Relaxed point defects in PbSnTe2 (R-3m)

Each is one defect in a periodic cell, named by the atoms that it adds and removes. Nearby atoms may have rearranged, and its site needn't be the most stable one. Unless it was free, the lattice is the bulk crystal's, which may come from another functional.

One interstitial Mn atom (MnPb12Sn12Te24, charge +3), relaxed in r2SCAN+rVV10:
49
Lattice="-9.0684 2.6178 -7.4061 -2.2671 -9.1624 -7.4061 -11.3355 1.3089 7.4061" pbc="T T T"
Sn -11.163 -3.931 -10.986
Te -6.837 -6.539 -9.421
Te -11.299 -6.441 -9.365
Te -9.105 -2.605 -9.351
Te -13.675 -2.63 -9.217
Pb -18.106 -5.193 -7.471
Pb -13.599 -5.286 -7.412
Pb -9.047 -5.255 -7.422
Pb -11.336 -1.278 -7.36
Te -9.123 -7.861 -5.567
Te -4.501 -7.57 -5.463
Te -6.55 -3.997 -5.466
Te -15.866 -3.895 -5.531
Te -11.303 -3.92 -5.513
Te -20.513 -3.849 -5.487
Te -9.085 0.02 -5.532
Te -13.602 0.065 -5.512
Mn -4.207 -5.009 -4.32
Sn -13.587 -2.584 -3.777
Sn -9.109 -2.634 -3.759
Sn -11.395 1.327 -3.762
Sn -6.843 1.314 -3.756
Sn -11.372 -6.589 -3.737
Sn -6.962 -6.612 -3.734
Sn -15.839 -6.488 -3.736
Sn -18.096 -2.57 -3.731
Sn -15.948 1.34 -3.734
Sn -4.473 -2.425 -3.579
Te -13.581 -5.258 -2.017
Te -11.299 -1.263 -2.007
Te -6.7 -1.296 -1.967
Te -15.902 -1.247 -2.016
Te -9.091 -5.227 -1.916
Te -2.301 -1.303 -1.947
Te -18.146 2.64 -1.874
Te -13.638 2.635 -1.911
Pb -15.911 -3.933 -0.28
Pb -11.36 -3.919 -0.077
Pb -13.634 0.01 -0.07
Pb -13.571 -7.785 0.026
Pb -6.875 -3.858 -0.007
Pb -18.083 0.028 0.032
Pb -9.139 -0.007 0.032
Pb -4.553 0.076 -0.009
Te -13.58 -2.585 1.813
Te -9.138 -2.577 1.869
Te -15.877 1.219 1.916
Te -11.35 1.271 1.861
Sn -11.376 -1.301 3.696

One interstitial Mn atom (MnPb12Sn12Te24, charge +1, atomic moments summing to 3.9 μB), relaxed in r2SCAN+rVV10:
49
Lattice="-9.0684 2.6178 -7.4061 -2.2671 -9.1624 -7.4061 -11.3355 1.3089 7.4061" pbc="T T T"
Sn -11.401 -3.973 -11.137
Te -6.838 -6.598 -9.352
Te -9.127 -2.626 -9.351
Te -11.339 -6.547 -9.311
Te -13.617 -2.632 -9.309
Pb -4.568 -5.509 -7.562
Pb -7.067 -1.196 -7.558
Pb -9.079 -5.246 -7.47
Pb -22.637 -5.215 -7.389
Pb -18.112 -5.205 -7.408
Pb -13.591 -5.213 -7.38
Pb -15.901 -1.325 -7.39
Pb -11.372 -1.311 -7.396
Te -9.052 -7.852 -5.506
Te -4.54 -7.9 -5.478
Te -20.389 -3.921 -5.472
Te -15.869 -3.928 -5.482
Te -11.321 -3.918 -5.504
Te -6.792 -3.926 -5.523
Te -13.601 -0.003 -5.474
Te -9.112 0.015 -5.478
Sn -6.786 -6.551 -3.679
Sn -15.82 -6.549 -3.713
Sn -11.305 -6.526 -3.739
Sn -18.171 -2.638 -3.706
Sn -13.559 -2.625 -3.69
Sn -9.066 -2.601 -3.683
Sn -15.856 1.347 -3.69
Sn -11.39 1.281 -3.703
Sn -6.877 1.285 -3.725
Sn -4.477 -2.576 -3.474
Te -13.545 -5.255 -1.945
Te -9.035 -5.218 -1.908
Te -11.297 -1.337 -1.942
Te -6.819 -1.314 -1.9
Te -2.191 -1.267 -1.868
Te -18.123 2.673 -1.946
Te -13.608 2.659 -1.937
Te -15.865 -1.305 -1.84
Pb -11.296 -3.921 -0.004
Pb -9.042 0.004 0.028
Pb -4.557 -0.032 0.011
Pb -13.447 0.083 -0.005
Mn -15.933 -1.334 0.962
Te -13.601 -2.618 1.887
Te -9.067 -2.617 1.927
Te -15.864 1.313 1.896
Te -11.257 1.355 1.948
Sn -11.315 -1.265 3.694

One interstitial Mn atom (MnPb12Sn12Te24, charge -1, atomic moments summing to 2.9 μB), relaxed in r2SCAN+rVV10:
49
Lattice="-9.0684 2.6178 -7.4061 -2.2671 -9.1624 -7.4061 -11.3355 1.3089 7.4061" pbc="T T T"
Sn -11.347 -3.965 -11.105
Te -6.881 -6.601 -9.376
Te -9.153 -2.672 -9.378
Te -11.333 -6.545 -9.313
Te -13.588 -2.64 -9.292
Pb -4.594 -5.414 -7.518
Pb -9.085 -5.252 -7.457
Pb -7.02 -1.247 -7.527
Pb -22.648 -5.219 -7.399
Pb -18.131 -5.215 -7.424
Pb -13.597 -5.213 -7.39
Pb -15.893 -1.321 -7.401
Pb -11.318 -1.289 -7.367
Te -9.051 -7.861 -5.499
Te -4.539 -7.891 -5.468
Te -20.386 -3.922 -5.477
Te -15.872 -3.935 -5.49
Te -11.335 -3.922 -5.505
Te -6.792 -3.923 -5.534
Te -13.602 -0.007 -5.496
Te -9.097 0.014 -5.467
Sn -15.857 -6.572 -3.713
Sn -11.32 -6.528 -3.717
Sn -6.762 -6.549 -3.678
Sn -18.195 -2.651 -3.707
Sn -13.58 -2.644 -3.694
Sn -9.051 -2.577 -3.674
Sn -15.879 1.332 -3.694
Sn -11.38 1.293 -3.731
Sn -6.838 1.318 -3.693
Sn -4.458 -2.58 -3.558
Te -13.549 -5.259 -1.928
Te -9.037 -5.219 -1.89
Te -15.871 -1.312 -1.876
Te -11.295 -1.341 -1.945
Te -6.814 -1.292 -1.885
Te -18.122 2.667 -1.929
Te -13.617 2.66 -1.944
Te -2.189 -1.271 -1.848
Pb -11.318 -3.933 -0.019
Pb -9.048 -0.004 0.015
Pb -4.511 0.006 0.042
Pb -13.455 0.083 -0.001
Mn -15.941 -1.31 0.905
Te -13.6 -2.596 1.889
Te -9.073 -2.619 1.915
Te -15.842 1.311 1.897
Te -11.266 1.345 1.985
Sn -11.358 -1.293 3.687

One interstitial Mn atom (MnPb12Sn12Te24, atomic moments summing to 3.4 μB), relaxed in r2SCAN+rVV10:
49
Lattice="-9.0684 2.6178 -7.4061 -2.2671 -9.1624 -7.4061 -11.3355 1.3089 7.4061" pbc="T T T"
Sn -11.37 -3.965 -11.11
Te -6.832 -6.588 -9.349
Te -11.33 -6.543 -9.306
Te -13.591 -2.625 -9.286
Te -9.117 -2.623 -9.35
Pb -4.552 -5.49 -7.524
Pb -9.076 -5.242 -7.467
Pb -7.042 -1.191 -7.525
Pb -18.135 -5.218 -7.41
Pb -13.601 -5.207 -7.39
Pb -15.893 -1.32 -7.396
Pb -11.341 -1.29 -7.394
Te -4.523 -7.888 -5.451
Te -9.044 -7.843 -5.498
Te -20.398 -3.925 -5.472
Te -15.867 -3.928 -5.478
Te -11.31 -3.912 -5.495
Te -6.813 -3.939 -5.516
Te -13.6 -0.002 -5.471
Te -9.092 0.025 -5.451
Sn -15.857 -6.578 -3.733
Sn -6.769 -6.552 -3.66
Sn -11.316 -6.529 -3.73
Sn -18.195 -2.649 -3.709
Sn -13.563 -2.643 -3.704
Sn -9.055 -2.584 -3.66
Sn -11.376 1.286 -3.708
Sn -6.855 1.304 -3.697
Sn -15.873 1.351 -3.703
Sn -4.466 -2.576 -3.591
Te -13.545 -5.259 -1.939
Te -9.034 -5.219 -1.888
Te -15.88 -1.314 -1.887
Te -11.299 -1.337 -1.931
Te -6.803 -1.292 -1.875
Te -2.192 -1.268 -1.854
Te -18.123 2.676 -1.938
Te -13.61 2.657 -1.926
Pb -13.583 -7.842 -0.004
Pb -11.319 -3.937 -0.008
Pb -9.044 -0.01 0.014
Pb -4.524 -0.012 0.013
Pb -13.477 0.068 -0.001
Mn -16.004 -1.38 0.85
Te -13.607 -2.587 1.893
Te -9.067 -2.617 1.929
Te -15.844 1.289 1.893
Te -11.261 1.354 1.954
Sn -11.36 -1.281 3.673

One interstitial Mn atom (MnPb12Sn12Te24, charge +2, atomic moments summing to 4.5 μB), relaxed in r2SCAN+rVV10:
49
Lattice="-9.0684 2.6178 -7.4061 -2.2671 -9.1624 -7.4061 -11.3355 1.3089 7.4061" pbc="T T T"
Sn -11.074 -4.004 -10.98
Te -6.835 -6.538 -9.378
Te -11.334 -6.551 -9.32
Te -9.03 -2.59 -9.319
Te -13.611 -2.585 -9.225
Pb -18.099 -5.191 -7.436
Pb -13.594 -5.25 -7.412
Pb -9.055 -5.227 -7.425
Pb -11.305 -1.262 -7.411
Te -4.531 -7.825 -5.557
Te -9.083 -7.833 -5.527
Te -20.384 -3.907 -5.516
Te -15.863 -3.892 -5.532
Te -11.325 -3.9 -5.537
Te -6.783 -3.905 -5.545
Te -13.597 0.037 -5.534
Te -9.052 0.038 -5.526
Mn -4.517 -5.229 -4.555
Sn -11.362 -6.524 -3.755
Sn -13.578 -2.579 -3.783
Sn -15.882 1.32 -3.752
Sn -6.855 1.305 -3.752
Sn -7.052 -6.653 -3.664
Sn -15.844 -6.486 -3.734
Sn -18.095 -2.587 -3.736
Sn -9.086 -2.587 -3.714
Sn -11.341 1.321 -3.719
Sn -4.505 -2.327 -3.576
Te -13.577 -5.211 -1.981
Te -15.858 -1.255 -1.979
Te -9.098 -5.21 -1.929
Te -11.338 -1.283 -1.933
Te -6.835 -1.264 -1.917
Te -2.251 -1.25 -1.912
Te -13.622 2.62 -1.932
Te -18.121 2.653 -1.945
Pb -15.909 -3.923 -0.32
Pb -13.531 -7.792 -0.014
Pb -11.369 -3.904 -0.013
Pb -6.84 -3.869 -0.003
Pb -13.627 0.006 -0.017
Pb -9.152 -0.021 -0.005
Pb -4.548 0.047 -0.019
Pb -18.062 0.068 -0.007
Te -13.608 -2.592 1.879
Te -9.104 -2.6 1.894
Te -11.356 1.312 1.893
Te -15.865 1.36 1.887
Sn -11.304 -1.262 3.739
